Relaxed crystal structures

ScTc2 (Fd-3m), relaxed in r2SCAN:
{"group": "Fd-3m", "origin": 2, "cell": {"a": 7.385}, "sites": [["Tc", "16c", 0, 0, 0], ["Sc", "8b", 0.375, 0.375, 0.375]]}

ScRu2 (Fd-3m), relaxed in r2SCAN:
{"group": "Fd-3m", "origin": 2, "cell": {"a": 7.294}, "sites": [["Ru", "16c", 0, 0, 0], ["Sc", "8b", 0.375, 0.375, 0.375]]}

HfAl2 (Fd-3m), relaxed in r2SCAN:
{"group": "Fd-3m", "origin": 2, "cell": {"a": 7.433}, "sites": [["Al", "16c", 0, 0, 0], ["Hf", "8b", 0.375, 0.375, 0.375]]}
